Relaxed structures from a DFT study of these cases:
- a 2-atom Ir cluster on monolayer WS2
- a single Ir adatom on monolayer WS2
- a 3-atom Ir cluster on monolayer WS2
- a 4-atom Ir cluster on monolayer WS2
- a 5-atom Ir cluster on monolayer WS2
- a 6-atom Ir cluster on monolayer WS2

They can include metastable forms and reference structures, such as a clean host or a free molecule. Learned potentials proposed many of the starting structures, and made any amorphous part.

A slab (Ir6S32W16, net moment 2 μB), relaxed in r2SCAN+rVV10:
54
Lattice="12.6804 0 0 6.3402 10.9816 0 0 0 21.6" pbc="T T F"
S 4.732 6.393 1.943
S 7.947 6.393 1.943
S 6.34 9.177 1.943
S 1.618 0.921 1.991
S 11.062 0.921 1.991
S 3.182 3.629 1.991
S 6.34 3.611 2.021
S 9.499 3.628 1.991
S 12.68 3.661 1.988
S 11.117 6.432 1.991
S 14.243 6.432 1.991
S 9.553 9.176 2.021
S 15.808 9.176 2.021
S 4.769 0.907 2.058
S 7.912 0.908 2.057
S 12.681 9.167 2.058
W 12.68 0.041 3.517
W 6.34 5.479 3.495
W 9.545 5.471 3.517
W 15.815 5.471 3.517
W 7.934 8.241 3.494
W 17.425 8.242 3.495
W 3.167 0.005 3.604
W 6.34 0 3.636
W 9.513 0.005 3.603
W 1.584 2.745 3.556
W 4.75 2.745 3.604
W 7.931 2.745 3.604
W 11.096 2.746 3.556
W 12.68 5.49 3.556
W 11.099 8.231 3.604
W 14.262 8.232 3.604
S 4.734 6.394 5
S 7.946 6.394 4.999
S 6.34 9.175 4.999
S 1.562 0.929 5.128
S 11.119 0.929 5.128
S 3.147 3.674 5.129
S 9.534 3.674 5.128
S 12.68 3.66 5.119
S 11.096 6.379 5.128
S 14.265 6.379 5.129
S 4.743 0.922 5.185
S 7.938 0.922 5.185
S 6.34 3.705 5.198
S 9.472 9.129 5.197
S 12.681 9.137 5.185
S 15.889 9.129 5.198
Ir 4.994 6.544 7.122
Ir 7.69 6.544 7.121
Ir 6.343 8.878 7.121
Ir 8.777 8.728 7.248
Ir 6.342 4.513 7.251
Ir 16.589 8.727 7.251

A slab (Ir6S32W16, net moment 4 μB), relaxed in r2SCAN+rVV10:
54
Lattice="12.6804 0 0 6.3402 10.9816 0 0 0 21.6" pbc="T T F"
S 1.572 0.894 2.011
S 4.756 0.9 1.975
S 7.968 0.935 1.982
S 11.122 0.913 2.028
S 3.16 3.674 1.97
S 6.348 3.672 2.032
S 9.494 3.663 2.029
S 12.639 3.667 1.971
S 4.796 6.423 2.001
S 7.912 6.401 2.047
S 11.065 6.398 2.003
S 14.247 6.416 1.954
S 9.494 9.128 2.003
S 12.678 9.122 1.953
S 6.357 9.165 2.042
S 15.879 9.158 1.998
W 4.748 2.738 3.535
W 14.231 2.756 3.512
W 12.674 5.494 3.541
W 15.843 5.534 3.51
W 14.265 8.234 3.529
W 12.724 10.952 3.495
W 0.013 0.011 3.619
W 9.524 0.003 3.568
W 7.917 2.734 3.591
W 11.09 2.751 3.577
W 6.326 5.484 3.615
W 9.501 5.487 3.595
W 4.766 8.239 3.581
W 7.929 8.234 3.601
W 11.097 8.234 3.553
W 9.517 10.963 3.552
S 3.101 3.728 5.035
S 4.832 0.848 5.051
S 7.919 0.886 5.121
S 12.685 3.674 5.11
S 4.721 6.407 5.137
S 11.109 6.411 5.126
S 14.263 6.415 5.094
S 15.839 9.146 5.119
S 9.532 9.157 5.139
S 12.696 9.152 5.093
S 11.092 0.926 5.155
S 1.655 0.975 5.163
S 6.274 3.61 5.188
S 9.503 3.652 5.154
S 7.922 6.4 5.17
S 6.342 9.152 5.168
Ir 4.787 0.912 7.237
Ir 3.107 3.743 7.246
Ir 2.395 1.396 7.327
Ir 5.521 3.266 7.319
Ir 3.63 1.209 9.41
Ir 4.266 3.459 9.406

A slab (Ir6S32W16, net moment 2 μB), relaxed in PBEsol:
54
Lattice="12.5852 0 0 6.2926 10.8991 0 0 0 21.4378" pbc="T T F"
S 4.699 6.346 1.92
S 7.886 6.346 1.92
S 6.292 9.106 1.92
S 1.607 0.912 1.958
S 4.734 0.9 2.024
S 7.852 0.9 2.024
S 10.978 0.912 1.958
S 3.16 3.602 1.958
S 6.293 3.585 1.985
S 9.425 3.601 1.958
S 12.585 3.633 1.953
S 11.032 6.386 1.958
S 14.138 6.386 1.958
S 9.48 9.107 1.985
S 12.585 9.099 2.024
S 15.69 9.107 1.984
W 12.585 0.041 3.492
W 1.572 2.725 3.526
W 11.013 2.725 3.526
W 6.293 5.434 3.475
W 9.475 5.429 3.492
W 12.585 5.449 3.526
W 15.696 5.429 3.492
W 7.879 8.182 3.475
W 17.291 8.182 3.475
W 3.144 0.002 3.575
W 6.293 0 3.607
W 9.441 0.002 3.575
W 4.717 2.726 3.575
W 7.868 2.726 3.575
W 11.012 8.171 3.575
W 14.158 8.171 3.575
S 4.695 6.344 4.983
S 7.89 6.344 4.983
S 6.293 9.111 4.983
S 1.551 0.923 5.105
S 11.034 0.923 5.104
S 3.122 3.645 5.105
S 9.463 3.645 5.105
S 12.585 3.633 5.094
S 11.014 6.331 5.105
S 14.156 6.331 5.105
S 4.706 0.916 5.158
S 7.879 0.916 5.158
S 6.293 3.671 5.181
S 9.406 9.064 5.18
S 12.585 9.067 5.158
S 15.765 9.064 5.181
Ir 4.947 6.489 7.105
Ir 7.64 6.489 7.105
Ir 6.293 8.821 7.105
Ir 6.293 4.469 7.236
Ir 8.716 8.665 7.235
Ir 16.456 8.665 7.235

A slab (Ir6S32W16, net moment 2 μB), relaxed in rev-vdW-DF2:
54
Lattice="12.6932 0 0 6.3466 10.9926 0 0 0 21.6218" pbc="T T F"
S 4.74 6.401 1.941
S 7.953 6.401 1.941
S 6.347 9.183 1.941
S 1.62 0.92 1.98
S 4.772 0.909 2.046
S 7.921 0.909 2.046
S 11.074 0.921 1.98
S 3.186 3.633 1.98
S 6.347 3.618 2.008
S 9.507 3.633 1.98
S 12.693 3.664 1.975
S 11.127 6.439 1.98
S 14.26 6.439 1.98
S 9.56 9.184 2.008
S 12.693 9.175 2.046
S 15.826 9.184 2.008
W 12.693 0.042 3.521
W 6.347 5.481 3.506
W 9.556 5.475 3.521
W 15.83 5.475 3.521
W 7.946 8.252 3.506
W 17.44 8.252 3.506
W 3.171 0.003 3.605
W 6.347 0 3.635
W 9.523 0.003 3.605
W 4.756 2.749 3.605
W 7.937 2.749 3.605
W 11.108 2.749 3.557
W 14.279 2.749 3.556
W 12.693 5.495 3.557
W 11.108 8.241 3.605
W 14.279 8.241 3.605
S 4.735 6.398 5.022
S 7.958 6.398 5.022
S 6.347 9.189 5.022
S 1.564 0.932 5.143
S 11.129 0.932 5.143
S 3.148 3.676 5.143
S 9.545 3.676 5.143
S 12.693 3.664 5.133
S 11.109 6.385 5.143
S 14.277 6.385 5.144
S 4.748 0.923 5.198
S 7.945 0.923 5.198
S 6.347 3.702 5.22
S 9.487 9.142 5.219
S 12.693 9.147 5.198
S 15.899 9.142 5.22
Ir 4.987 6.543 7.165
Ir 7.707 6.543 7.165
Ir 6.347 8.899 7.165
Ir 6.347 4.512 7.302
Ir 8.787 8.737 7.301
Ir 16.601 8.737 7.302

A slab (Ir6S32W16, net moment 4 μB), relaxed in PBEsol:
54
Lattice="12.5852 0 0 6.2926 10.8991 0 0 0 21.4378" pbc="T T F"
S 4.716 0.896 1.946
S 3.14 3.647 1.938
S 12.544 3.637 1.939
S 14.14 6.368 1.917
S 12.581 9.053 1.918
S 1.559 0.883 1.979
S 7.91 0.934 1.951
S 11.042 0.905 1.999
S 6.298 3.645 2.007
S 9.421 3.633 2.001
S 10.98 6.348 1.969
S 4.766 6.376 1.966
S 7.85 6.351 2.018
S 6.31 9.1 2.013
S 9.42 9.059 1.97
S 15.762 9.092 1.965
W 9.452 0.003 3.542
W 4.707 2.717 3.515
W 14.128 2.732 3.482
W 12.581 5.453 3.51
W 15.726 5.497 3.477
W 11.013 8.172 3.523
W 14.159 8.172 3.497
W 9.442 10.879 3.527
W 12.629 10.87 3.464
W 0.015 0.013 3.599
W 7.856 2.714 3.57
W 11.008 2.729 3.551
W 6.275 5.444 3.592
W 9.43 5.445 3.568
W 4.729 8.177 3.553
W 7.87 8.172 3.575
S 4.797 0.833 5.029
S 3.074 3.709 5.013
S 7.855 0.876 5.099
S 11.006 0.92 5.134
S 9.435 3.626 5.133
S 12.597 3.647 5.085
S 4.679 6.359 5.116
S 7.863 6.353 5.147
S 11.029 6.363 5.1
S 14.159 6.366 5.068
S 6.292 9.08 5.146
S 9.462 9.086 5.115
S 12.601 9.084 5.067
S 15.718 9.076 5.095
S 1.648 0.966 5.152
S 6.223 3.586 5.173
Ir 4.774 0.886 7.226
Ir 3.076 3.714 7.217
Ir 2.399 1.371 7.283
Ir 5.45 3.23 7.296
Ir 3.616 1.166 9.374
Ir 4.212 3.442 9.376

A slab (Ir6S32W16, net moment 4 μB), relaxed in rev-vdW-DF2:
54
Lattice="12.6932 0 0 6.3466 10.9926 0 0 0 21.6218" pbc="T T F"
S 14.262 6.422 1.941
S 12.69 9.132 1.941
S 1.574 0.893 2.001
S 4.758 0.903 1.968
S 7.976 0.939 1.973
S 11.135 0.914 2.02
S 3.166 3.679 1.961
S 6.351 3.675 2.027
S 9.503 3.665 2.022
S 12.653 3.669 1.961
S 4.803 6.43 1.988
S 7.918 6.406 2.039
S 11.076 6.403 1.992
S 9.502 9.137 1.992
S 6.364 9.177 2.034
S 15.895 9.169 1.987
W 4.748 2.741 3.544
W 14.249 2.756 3.513
W 12.689 5.5 3.542
W 15.861 5.545 3.51
W 14.281 8.242 3.529
W 12.738 10.963 3.497
W 0.014 0.012 3.626
W 9.534 0.003 3.572
W 7.924 2.736 3.597
W 11.102 2.752 3.581
W 6.329 5.492 3.62
W 9.511 5.491 3.599
W 4.77 8.248 3.582
W 7.937 8.242 3.604
W 11.108 8.242 3.554
W 9.523 10.972 3.558
S 4.836 0.843 5.067
S 7.927 0.885 5.137
S 3.103 3.737 5.052
S 12.702 3.678 5.124
S 11.122 6.417 5.141
S 14.279 6.422 5.108
S 12.71 9.16 5.108
S 15.855 9.155 5.135
S 11.102 0.928 5.173
S 1.659 0.972 5.189
S 6.279 3.617 5.208
S 9.514 3.656 5.171
S 4.722 6.415 5.155
S 7.929 6.407 5.186
S 6.347 9.159 5.184
S 9.541 9.163 5.154
Ir 4.815 0.893 7.29
Ir 3.107 3.743 7.283
Ir 2.421 1.381 7.355
Ir 5.502 3.256 7.365
Ir 3.652 1.176 9.457
Ir 4.253 3.469 9.457
